Relaxed structures: Fm-3m NaCl(100) on Pnma BiCuS2(001)

3 cells of NaCl(100) on 2 of BiCuS2(001), with [011] along [010]; the film is strained by +4.9% and −0.9% in the plane and −0.7% along its normal. The learned potential PET-MAD placed the film on the substrate, for up to three pairs of terminations. DFT then relaxed up to 6 Å on each side of the interface, with the rest of the substrate held and the rest of the film rigid, and the same atoms of each slab alone.

The interface (16 Bi, 21 Cl, 16 Cu, 21 Na and 32 S atoms), relaxed in r2SCAN+rVV10:
106
Lattice="3.8918 0 0 0 12.3573 0 0 0 60.48" pbc="T T F"
S 2.918 5.334 7.05
S 2.918 11.513 7.05
Cu 2.921 1.258 7.745
Cu 2.921 7.437 7.745
S 0.976 2.244 8.225
S 0.976 8.422 8.225
Bi 0.972 4.765 8.748
Bi 0.972 10.944 8.748
Bi 2.916 1.469 10.726
Bi 2.916 7.648 10.726
S 2.918 3.982 11.202
S 2.918 10.161 11.202
Cu 0.973 4.657 12.263
Cu 0.973 10.836 12.263
S 0.973 0.754 12.378
S 0.973 6.933 12.378
S 0.973 3.844 14.395
S 0.973 10.022 14.395
Cu 0.973 1.568 14.51
Cu 0.973 7.747 14.51
S 2.919 0.854 15.56
S 2.919 7.033 15.56
Bi 2.919 4.52 16.093
Bi 2.919 10.699 16.093
Bi 0.973 1.659 17.872
Bi 0.973 7.837 17.872
S 0.973 5.324 18.405
S 0.973 11.503 18.405
Cu 2.919 4.611 19.455
Cu 2.919 10.789 19.455
S 2.919 2.335 19.57
S 2.919 8.514 19.57
S 2.919 5.424 21.587
S 2.919 11.603 21.587
Cu 2.919 1.521 21.702
Cu 2.919 7.7 21.702
S 0.973 2.235 22.753
S 0.973 8.414 22.753
Bi 0.973 4.748 23.285
Bi 0.973 10.927 23.285
Bi 2.919 1.431 25.065
Bi 2.919 7.609 25.065
S 2.919 3.944 25.597
S 2.919 10.122 25.597
Cu 0.973 4.657 26.648
Cu 0.973 10.836 26.648
S 0.973 0.754 26.762
S 0.973 6.933 26.762
S 0.973 3.844 28.779
S 0.973 10.022 28.779
Cu 0.973 1.568 28.894
Cu 0.973 7.747 28.894
S 2.918 0.877 29.948
S 2.919 7.063 29.981
Bi 2.919 4.554 30.445
Bi 2.919 10.725 30.446
Bi 0.971 1.693 32.328
Bi 0.972 7.864 32.402
S 0.973 11.532 32.862
S 0.974 5.354 33.006
Cu 2.921 4.381 33.45
Cu 2.919 10.639 33.491
S 2.917 2.232 34.025
S 2.918 8.494 34.061
Cl 0.958 11.29 36.698
Na 2.907 1.032 36.831
Cl 0.962 3.127 36.846
Na 2.908 5.152 36.943
Cl 0.963 7.15 36.869
Na 2.906 9.204 36.915
Cl 2.904 0.991 39.58
Na 0.958 3.063 39.602
Cl 2.904 5.121 39.649
Na 0.959 7.176 39.616
Cl 2.905 9.257 39.615
Na 0.959 11.306 39.558
Na 2.902 1.002 42.372
Cl 0.956 3.062 42.372
Na 2.902 5.121 42.372
Cl 0.956 7.181 42.372
Na 2.902 9.24 42.372
Cl 0.956 11.3 42.372
Cl 2.902 1.002 45.129
Na 0.956 3.062 45.129
Cl 2.902 5.121 45.129
Na 0.956 7.181 45.129
Cl 2.902 9.24 45.129
Na 0.956 11.3 45.129
Na 2.902 1.002 47.887
Cl 0.956 3.062 47.887
Na 2.902 5.121 47.887
Cl 0.956 7.181 47.887
Na 2.902 9.24 47.887
Cl 0.956 11.3 47.887
Cl 2.903 1 50.634
Cl 2.903 5.119 50.634
Cl 2.903 9.238 50.634
Na 0.969 3.066 50.663
Na 0.969 7.185 50.663
Na 0.969 11.304 50.663
Na 2.906 1 53.351
Na 2.906 5.119 53.351
Na 2.906 9.238 53.351
Cl 0.959 3.057 53.453
Cl 0.959 7.176 53.453
Cl 0.959 11.296 53.453

The strained slab of Fm-3m NaCl(100) alone (21 Cl and 21 Na atoms), relaxed in r2SCAN+rVV10:
42
Lattice="3.8918 0 0 0 12.3573 0 0 0 30.24" pbc="T T F"
Cl 0.959 3.048 6.8
Cl 0.955 7.167 6.797
Cl 0.96 11.284 6.798
Na 2.909 0.985 6.903
Na 2.9 5.102 6.904
Na 2.916 9.227 6.906
Cl 2.904 0.987 9.615
Na 0.956 3.042 9.582
Cl 2.897 5.105 9.614
Na 0.956 7.162 9.58
Cl 2.896 9.227 9.615
Na 0.958 11.282 9.583
Na 2.893 0.994 12.361
Cl 0.947 3.053 12.361
Na 2.893 5.113 12.361
Cl 0.947 7.173 12.361
Na 2.893 9.232 12.361
Cl 0.947 11.292 12.361
Cl 2.893 0.994 15.119
Na 0.947 3.053 15.119
Cl 2.893 5.113 15.119
Na 0.947 7.173 15.119
Cl 2.893 9.232 15.119
Na 0.947 11.292 15.119
Na 2.893 0.994 17.877
Cl 0.947 3.053 17.877
Na 2.893 5.113 17.877
Cl 0.947 7.173 17.877
Na 2.893 9.232 17.877
Cl 0.947 11.292 17.877
Cl 2.894 0.992 20.623
Cl 2.894 5.111 20.623
Cl 2.894 9.23 20.623
Na 0.96 3.058 20.653
Na 0.96 7.177 20.653
Na 0.96 11.296 20.653
Na 2.897 0.992 23.341
Na 2.897 5.111 23.341
Na 2.897 9.23 23.341
Cl 0.95 3.049 23.443
Cl 0.95 7.168 23.443
Cl 0.95 11.287 23.443
